Relaxed crystal structures

AsTe (P-3m1), relaxed in r2SCAN+D4:
{"group": "P-3m1", "cell": {"a": 4.014, "c": 23.108}, "sites": [["As", "2c", 0, 0, 0.1379], ["As", "2d", "1/3", "2/3", 0.2991], ["As", "2d", "1/3", "2/3", 0.5263], ["Te", "2c", 0, 0, 0.3683], ["Te", "2d", "1/3", "2/3", 0.0687], ["Te", "2d", "1/3", "2/3", 0.7817]]}
